Relaxed surfaces of Nb4Na11O16 (C2/m)

Miller indices refer to the conventional cell with roughly a = 11.2 Å, b = 13.0 Å, c = 5.8 Å, beta = 109.5°. A slab's termination, or an adsorbate's site, needn't be the most stable one. Unless it was free, the lattice is the bulk crystal's, which may come from another functional.

A (110) slab with H added as an adsorbate (1 H, 22 Na, 8 Nb and 32 O atoms, net moment 1 μB), relaxed in r2SCAN with the first 19 atoms held:
63
Lattice="5.7788 0 0 -1.7575 16.585 0 0 0 22.946" pbc="T T F"
Na -1.182 15.946 6.026
O -0.12 1.317 6.442
O 1.908 9.62 6.684
Na 3.68 0.539 7.22
Na 1.802 4.602 7.158
Na -0.075 8.687 7.164
Na 3.825 12.687 7.209
O 2.387 2.374 7.409
O 3.119 14.939 7.406
O 0.997 6.736 7.638
O 4.538 10.565 7.567
Nb 0.695 1.888 7.981
O -0.17 16.155 8.118
O -0.035 3.585 8.228
Na 4.885 5.79 8.329
Nb 2.978 9.988 8.322
O 2.067 11.674 8.251
Na 1.235 14.004 8.272
O 3.529 8.013 8.424
Nb 4.067 15.251 9.009
Na 3.679 3.014 9.143
O -0.825 13.577 9.117
O 5.112 0.735 9.231
O 2.875 5.344 9.217
Nb 1.938 6.984 9.198
Na 0.088 11.218 9.231
O 1.28 9.063 9.511
Na 2.921 0.018 10.085
O 1.532 1.923 10.091
Na 0.991 4.179 10.22
Na 3.07 12.478 10.218
O 2.531 14.69 10.16
O 3.577 10.222 10.274
O 0.455 6.421 10.366
Na 4.889 8.28 10.364
O -0.921 15.81 11.076
Nb 0.004 1.4 11.248
O 4.867 3.036 11.226
Na 0.359 13.691 11.227
Na 4.073 5.362 11.296
O 2.712 7.572 11.255
O 1.139 11.331 11.34
Nb 1.929 9.606 11.438
O 4.289 0.287 11.992
Na 2.845 2.599 12.072
Na -0.952 10.889 12.149
O 4.026 13.182 12.138
O 2.021 4.757 12.223
O 0.432 8.746 12.327
Nb 3.497 14.992 12.307
Nb 1.296 6.452 12.479
O 0.976 1.66 12.793
O -0.397 5.965 13.049
O 2.938 9.941 13.036
O 1.601 14.327 13.102
Na 0.425 16.38 13.148
Na 4.097 7.79 13.242
Na 2.331 12.157 13.158
Na 0.176 3.752 13.311
O -1.522 15.381 13.856
O 2.114 7.012 14.019
H 1.504 14.456 14.049
Na 1.432 8.976 14.418

A (110) slab with H added as an adsorbate (1 H, 22 Na, 8 Nb and 32 O atoms, net moment 1 μB), relaxed in r2SCAN with the first 19 atoms held:
63
Lattice="5.7788 0 0 -1.7575 16.585 0 0 0 22.946" pbc="T T F"
Na -1.182 15.946 6.026
O -0.12 1.317 6.442
O 1.908 9.62 6.684
Na 3.68 0.539 7.22
Na 1.802 4.602 7.158
Na -0.075 8.687 7.164
Na 3.825 12.687 7.209
O 2.387 2.374 7.409
O 3.119 14.939 7.406
O 0.997 6.736 7.638
O 4.538 10.565 7.567
Nb 0.695 1.888 7.981
O -0.17 16.155 8.118
O -0.035 3.585 8.228
Na 4.885 5.79 8.329
Nb 2.978 9.988 8.322
O 2.067 11.674 8.251
Na 1.235 14.004 8.272
O 3.529 8.013 8.424
Nb 4.101 15.182 9.028
Na 3.658 3.045 9.135
O -0.82 13.523 9.098
O 5.021 0.819 9.219
O 2.874 5.333 9.21
Nb 1.939 6.982 9.2
Na 0.089 11.193 9.239
O 1.28 9.043 9.513
O 1.51 1.918 10.134
O 2.524 14.68 10.133
Na 1.085 16.557 10.093
Na 0.987 4.164 10.225
O 3.575 10.207 10.276
Na 3.042 12.448 10.268
O 0.455 6.398 10.366
Na 4.888 8.266 10.369
O -1.023 15.858 10.935
Nb -0.135 1.315 11.072
O 4.864 3.009 11.219
Na 0.342 13.684 11.249
Na 4.051 5.337 11.298
O 2.71 7.535 11.257
O 1.142 11.305 11.34
Nb 1.927 9.59 11.453
O 4.212 0.367 11.939
Na 2.791 2.471 12.099
O 1.998 4.693 12.234
Na -0.954 10.893 12.172
O 4.101 13.168 12.176
O 0.434 8.718 12.332
Nb 3.34 14.895 12.32
Nb 1.293 6.409 12.473
O 0.884 1.508 12.918
O 1.689 14.319 12.942
O -0.405 5.937 13.042
O 2.935 9.922 13.044
Na 4.096 7.77 13.238
Na 2.296 12.189 13.222
Na 0.127 3.72 13.284
Na 0.545 16.14 13.326
H 0.462 0.773 13.432
O -1.603 15.643 13.746
O 2.113 6.972 14.009
Na 1.436 8.941 14.424

A (110) slab with H added as an adsorbate (1 H, 22 Na, 8 Nb and 32 O atoms, net moment 1 μB), relaxed in r2SCAN with the first 19 atoms held:
63
Lattice="5.7788 0 0 -1.7575 16.585 0 0 0 22.946" pbc="T T F"
Na -1.182 15.946 6.026
O -0.12 1.317 6.442
O 1.908 9.62 6.684
Na 3.68 0.539 7.22
Na 1.802 4.602 7.158
Na -0.075 8.687 7.164
Na 3.825 12.687 7.209
O 2.387 2.374 7.409
O 3.119 14.939 7.406
O 0.997 6.736 7.638
O 4.538 10.565 7.567
Nb 0.695 1.888 7.981
O -0.17 16.155 8.118
O -0.035 3.585 8.228
Na 4.885 5.79 8.329
Nb 2.978 9.988 8.322
O 2.067 11.674 8.251
Na 1.235 14.004 8.272
O 3.529 8.013 8.424
Nb 4.089 15.263 9.015
O -0.839 13.574 9.11
O 5.093 0.756 9.207
Na 3.695 3 9.155
O 2.88 5.338 9.212
Nb 1.94 6.98 9.198
Na 0.089 11.195 9.233
O 1.274 9.045 9.507
Na 2.9 0.027 10.071
O 1.568 1.931 10.089
Na 1.012 4.17 10.218
O 2.508 14.661 10.175
O 3.567 10.205 10.276
Na 3.056 12.458 10.274
O 0.46 6.397 10.367
Na 4.883 8.25 10.356
O -1.045 15.86 10.999
Na 0.261 13.709 11.141
Nb 0.091 1.367 11.22
O 4.911 2.991 11.225
Na 4.083 5.313 11.292
O 2.708 7.55 11.256
O 1.119 11.3 11.334
Nb 1.915 9.586 11.448
O 4.19 0.362 12.015
Na 2.913 2.503 12.139
O 2.036 4.713 12.224
Na -0.958 10.763 12.154
O 4.084 13.024 12.22
O 0.414 8.719 12.328
Nb 3.065 15.12 12.27
Nb 1.303 6.408 12.472
O 0.994 1.582 12.805
O 1.514 14.317 12.876
O -0.389 5.919 13.044
O 2.907 9.922 13.047
H -1.241 13.337 13.014
Na 4.095 7.743 13.24
Na 2.189 12.197 13.204
Na 0.198 3.704 13.303
Na 0.219 16.166 13.335
O 4.069 15.196 13.749
O 2.115 6.975 14.013
Na 1.423 8.933 14.427

A (110) slab with H added as an adsorbate (1 H, 22 Na, 8 Nb and 32 O atoms, net moment 1 μB), relaxed in r2SCAN with the first 19 atoms held:
63
Lattice="5.7788 0 0 -1.7575 16.585 0 0 0 22.946" pbc="T T F"
Na -1.182 15.946 6.026
O -0.12 1.317 6.442
O 1.908 9.62 6.684
Na 3.68 0.539 7.22
Na 1.802 4.602 7.158
Na -0.075 8.687 7.164
Na 3.825 12.687 7.209
O 2.387 2.374 7.409
O 3.119 14.939 7.406
O 0.997 6.736 7.638
O 4.538 10.565 7.567
Nb 0.695 1.888 7.981
O -0.17 16.155 8.118
O -0.035 3.585 8.228
Na 4.885 5.79 8.329
Nb 2.978 9.988 8.322
O 2.067 11.674 8.251
Na 1.235 14.004 8.272
O 3.529 8.013 8.424
Nb 4.12 15.281 9.003
Na 3.685 3.003 9.149
O -0.849 13.57 9.106
O 5.075 0.732 9.19
O 2.875 5.337 9.214
Nb 1.937 6.978 9.201
Na 0.087 11.193 9.229
O 1.272 9.051 9.51
Na 2.889 0.027 10.072
O 1.516 1.898 10.082
Na 0.99 4.15 10.222
Na 3.026 12.439 10.221
O 2.475 14.665 10.192
O 3.563 10.216 10.276
O 0.455 6.399 10.367
Na 4.877 8.263 10.367
O -1.021 15.813 10.957
Nb -0.005 1.334 11.235
O 4.873 2.99 11.224
Na 0.21 13.663 11.203
Na 4.07 5.311 11.295
O 2.7 7.556 11.256
O 1.104 11.31 11.334
Nb 1.902 9.594 11.447
O 4.215 0.307 11.956
Na 2.845 2.491 12.09
Nb 3.123 14.86 12.14
O 2.019 4.71 12.224
Na -0.986 10.873 12.171
O 3.985 13.195 12.179
O 0.412 8.73 12.331
Nb 1.297 6.41 12.47
O 0.936 1.552 12.82
O 1.543 14.303 12.88
O -0.397 5.931 13.042
O 2.905 9.939 13.043
Na 0.353 16.173 13.15
Na 4.092 7.763 13.232
Na 2.217 12.179 13.226
Na 0.173 3.705 13.281
O 4.047 15.534 13.813
H 3.862 16.476 13.922
O 2.114 6.98 14.008
Na 1.422 8.938 14.423

A (110) slab (22 Na, 8 Nb and 32 O atoms, net moment 2 μB), relaxed in r2SCAN with the first 19 atoms held:
62
Lattice="5.7788 0 0 -1.7575 16.585 0 0 0 22.946" pbc="T T F"
Na -1.182 15.946 6.026
O -0.12 1.317 6.442
O 1.908 9.62 6.684
Na 3.68 0.539 7.22
Na 1.802 4.602 7.158
Na -0.075 8.687 7.164
Na 3.825 12.687 7.209
O 2.387 2.374 7.409
O 3.119 14.939 7.406
O 0.997 6.736 7.638
O 4.538 10.565 7.567
Nb 0.695 1.888 7.981
O -0.17 16.155 8.118
O -0.035 3.585 8.228
Na 4.885 5.79 8.329
Nb 2.978 9.988 8.322
O 2.067 11.674 8.251
Na 1.235 14.004 8.272
O 3.529 8.013 8.424
Nb 4.121 15.283 9.001
O -0.854 13.571 9.112
O 5.078 0.739 9.195
Na 3.695 2.987 9.159
O 2.877 5.338 9.216
Nb 1.938 6.978 9.201
Na 0.085 11.197 9.233
O 1.273 9.05 9.512
Na 2.902 0.031 10.084
O 1.545 1.899 10.084
Na 1.001 4.147 10.226
Na 3.011 12.44 10.227
O 2.462 14.66 10.174
O 3.561 10.22 10.279
O 0.457 6.396 10.368
Na 4.878 8.265 10.368
O -1.029 15.83 10.941
O 4.903 2.957 11.236
Na 0.159 13.683 11.22
Nb 0.064 1.318 11.251
Na 4.085 5.308 11.293
O 2.702 7.556 11.257
O 1.097 11.31 11.34
Nb 1.9 9.597 11.451
O 4.251 0.282 12.028
Na 2.897 2.504 12.123
Nb 3.046 14.893 12.131
O 2.036 4.71 12.223
Na -0.992 10.877 12.181
O 3.956 13.205 12.201
O 0.413 8.726 12.334
Nb 1.306 6.407 12.471
O 1.005 1.559 12.814
O 1.484 14.315 12.884
O -0.386 5.92 13.043
O 2.902 9.942 13.047
Na 4.1 7.756 13.231
Na 2.197 12.193 13.243
Na 0.2 3.693 13.294
Na 0.318 16.192 13.289
O 4.116 15.256 13.768
O 2.121 6.977 14.009
Na 1.426 8.933 14.427
